Relaxed structures from a DFT study of S on Te's site in free-standing monolayer 2H-MoTe2

They can include metastable forms and reference structures, such as a clean host or a free molecule. Learned potentials proposed many of the starting structures, and made any amorphous part.

A slab (Mo81STe161), relaxed in r2SCAN+rVV10:
243
Lattice="31.8562 0 0 -15.9281 27.5883 0 0 0 20" pbc="T T F"
Te 0 2.044 8.098
Te 3.537 2.046 8.257
Te 7.075 2.044 8.296
Te 10.616 2.044 8.309
Te 14.157 2.044 8.314
Te 17.699 2.044 8.314
Te 21.24 2.044 8.308
Te 24.781 2.044 8.296
Te 28.32 2.046 8.257
Te -1.77 5.105 8.257
Te 1.77 5.105 8.257
Te 5.31 5.109 8.283
Te 8.847 5.108 8.306
Te 12.387 5.109 8.313
Te 15.928 5.109 8.314
Te 19.469 5.109 8.313
Te 23.009 5.108 8.306
Te 26.546 5.109 8.283
Te -3.538 8.17 8.296
Te 0 8.18 8.276
Te 3.538 8.17 8.296
Te 7.078 8.173 8.306
Te 10.617 8.174 8.312
Te 14.158 8.174 8.314
Te 17.698 8.174 8.314
Te 21.239 8.174 8.312
Te 24.778 8.173 8.306
Te -5.309 11.237 8.309
Te -1.77 11.239 8.304
Te 1.77 11.239 8.304
Te 5.309 11.237 8.308
Te 8.848 11.238 8.313
Te 12.388 11.239 8.314
Te 15.928 11.24 8.314
Te 19.468 11.239 8.314
Te 23.008 11.238 8.313
Te -7.079 14.304 8.314
Te -3.54 14.304 8.312
Te 0 14.305 8.31
Te 3.54 14.304 8.312
Te 7.079 14.304 8.314
Te 10.619 14.305 8.314
Te 14.158 14.306 8.314
Te 17.698 14.306 8.314
Te 21.238 14.305 8.314
Te -8.85 17.371 8.314
Te -5.31 17.37 8.314
Te -1.77 17.37 8.314
Te 1.77 17.37 8.314
Te 5.31 17.37 8.314
Te 8.85 17.371 8.314
Te 12.389 17.372 8.312
Te 15.928 17.372 8.311
Te 19.467 17.372 8.313
Te -10.621 20.438 8.309
Te -7.08 20.436 8.312
Te -3.54 20.436 8.314
Te 0 20.436 8.314
Te 3.54 20.436 8.314
Te 7.08 20.436 8.312
Te 10.621 20.438 8.308
Te 14.159 20.438 8.306
Te 17.698 20.438 8.306
Te -12.391 23.504 8.296
Te -8.849 23.501 8.304
Te -5.31 23.501 8.31
Te -1.77 23.502 8.314
Te 1.77 23.502 8.314
Te 5.309 23.501 8.31
Te 8.849 23.501 8.303
Te 12.391 23.504 8.295
Te 15.928 23.501 8.283
Te -14.161 26.568 8.257
Te -10.613 26.563 8.277
Te -7.079 26.567 8.304
Te -3.54 26.567 8.312
Te 0 26.567 8.314
Te 3.54 26.567 8.312
Te 7.079 26.567 8.303
Te 10.613 26.563 8.276
Te 14.162 26.568 8.257
Mo 3.53 0.006 10.05
Mo 28.326 0.006 10.049
Mo 0 0.096 10.007
Mo -1.686 3.017 10.007
Mo 1.686 3.017 10.007
Mo 0 6.119 10.049
Mo 7.066 0 10.087
Mo 10.614 0.002 10.102
Mo 14.157 0 10.107
Mo 17.699 0 10.107
Mo 21.243 0.002 10.102
Mo 24.791 0 10.087
Mo 5.287 3.069 10.074
Mo 8.839 3.064 10.098
Mo 12.384 3.065 10.106
Mo 15.928 3.066 10.108
Mo 19.472 3.065 10.106
Mo 23.017 3.064 10.098
Mo 26.57 3.069 10.074
Mo 3.531 6.109 10.074
Mo 7.068 6.124 10.094
Mo 10.614 6.13 10.105
Mo 14.157 6.13 10.108
Mo 17.699 6.13 10.108
Mo 21.242 6.129 10.105
Mo 24.788 6.124 10.094
Mo 28.325 6.109 10.074
Mo -5.303 9.188 10.098
Mo -1.763 9.184 10.087
Mo 1.763 9.184 10.087
Mo 5.303 9.188 10.098
Mo 8.845 9.192 10.105
Mo 12.386 9.195 10.108
Mo 15.928 9.196 10.108
Mo 19.47 9.195 10.108
Mo 23.011 9.192 10.105
Mo -7.077 12.258 10.106
Mo -3.539 12.256 10.102
Mo 0 12.257 10.1
Mo 3.539 12.256 10.102
Mo 7.077 12.258 10.106
Mo 10.617 12.261 10.108
Mo 14.158 12.262 10.108
Mo 17.698 12.262 10.108
Mo 21.239 12.261 10.108
Mo -8.849 15.327 10.108
Mo -5.309 15.325 10.107
Mo -1.769 15.324 10.106
Mo 1.769 15.324 10.106
Mo 5.309 15.325 10.107
Mo 8.849 15.327 10.108
Mo 12.389 15.328 10.108
Mo 15.928 15.33 10.107
Mo 19.468 15.329 10.108
Mo -10.621 18.396 10.106
Mo -7.08 18.393 10.107
Mo -3.54 18.392 10.108
Mo 0 18.391 10.108
Mo 3.54 18.392 10.108
Mo 7.08 18.393 10.107
Mo 10.621 18.396 10.105
Mo 14.16 18.397 10.104
Mo 17.696 18.397 10.104
Mo -12.392 21.467 10.098
Mo -8.853 21.461 10.102
Mo -5.312 21.459 10.106
Mo -1.77 21.458 10.108
Mo 1.77 21.458 10.108
Mo 5.312 21.459 10.106
Mo 8.853 21.461 10.102
Mo 12.393 21.467 10.097
Mo 15.928 21.47 10.094
Mo -10.625 24.534 10.087
Mo -7.083 24.525 10.1
Mo -3.542 24.524 10.106
Mo 0 24.524 10.108
Mo 3.542 24.524 10.106
Mo 7.083 24.525 10.099
Mo 10.626 24.534 10.087
Mo 14.173 24.541 10.074
Mo 17.683 24.541 10.074
S 0 2.044 11.423
Te 3.466 2.05 11.835
Te 28.39 2.05 11.834
Te -1.738 5.042 11.834
Te 1.738 5.042 11.835
Te -14.2 26.627 11.835
Te 14.2 26.627 11.834
Te 7.049 2.045 11.878
Te 10.608 2.045 11.896
Te 14.155 2.044 11.901
Te 17.701 2.044 11.9
Te 21.248 2.045 11.896
Te 24.807 2.045 11.878
Te 5.288 5.097 11.881
Te 8.836 5.106 11.893
Te 12.383 5.108 11.9
Te 15.928 5.109 11.902
Te 19.473 5.108 11.9
Te 23.02 5.105 11.893
Te 26.568 5.097 11.881
Te -3.526 8.147 11.878
Te 0 8.14 11.873
Te 3.526 8.147 11.878
Te 7.07 8.165 11.893
Te 10.614 8.172 11.9
Te 14.157 8.174 11.902
Te 17.699 8.174 11.902
Te 21.242 8.171 11.9
Te 24.786 8.165 11.893
Te -5.305 11.23 11.896
Te -1.767 11.223 11.889
Te 1.767 11.223 11.889
Te 5.305 11.23 11.896
Te 8.846 11.236 11.9
Te 12.387 11.239 11.902
Te 15.928 11.24 11.902
Te 19.469 11.239 11.902
Te 23.01 11.236 11.9
Te -7.078 14.302 11.901
Te -3.538 14.298 11.899
Te 0 14.297 11.898
Te 3.538 14.299 11.899
Te 7.078 14.302 11.9
Te 10.619 14.305 11.902
Te 14.158 14.307 11.902
Te 17.698 14.307 11.902
Te 21.238 14.305 11.902
Te -8.851 17.373 11.901
Te -5.311 17.37 11.901
Te -1.77 17.368 11.901
Te 1.77 17.368 11.901
Te 5.311 17.37 11.901
Te 8.851 17.373 11.9
Te 12.39 17.375 11.9
Te 15.928 17.376 11.9
Te 19.466 17.375 11.9
Te -10.625 20.445 11.896
Te -7.084 20.44 11.899
Te -3.542 20.437 11.901
Te 0 20.436 11.902
Te 3.542 20.437 11.901
Te 7.084 20.44 11.898
Te 10.625 20.445 11.896
Te 14.161 20.449 11.893
Te 17.695 20.448 11.893
Te -12.405 23.527 11.878
Te -8.861 23.511 11.89
Te -5.316 23.505 11.898
Te -1.772 23.503 11.901
Te 1.772 23.503 11.901
Te 5.316 23.505 11.898
Te 8.862 23.511 11.889
Te 12.405 23.527 11.878
Te 15.928 23.526 11.88
Te -10.648 26.584 11.873
Te -7.094 26.572 11.89
Te -3.546 26.569 11.899
Te 0 26.568 11.901
Te 3.546 26.569 11.899
Te 7.094 26.572 11.889
Te 10.648 26.584 11.872
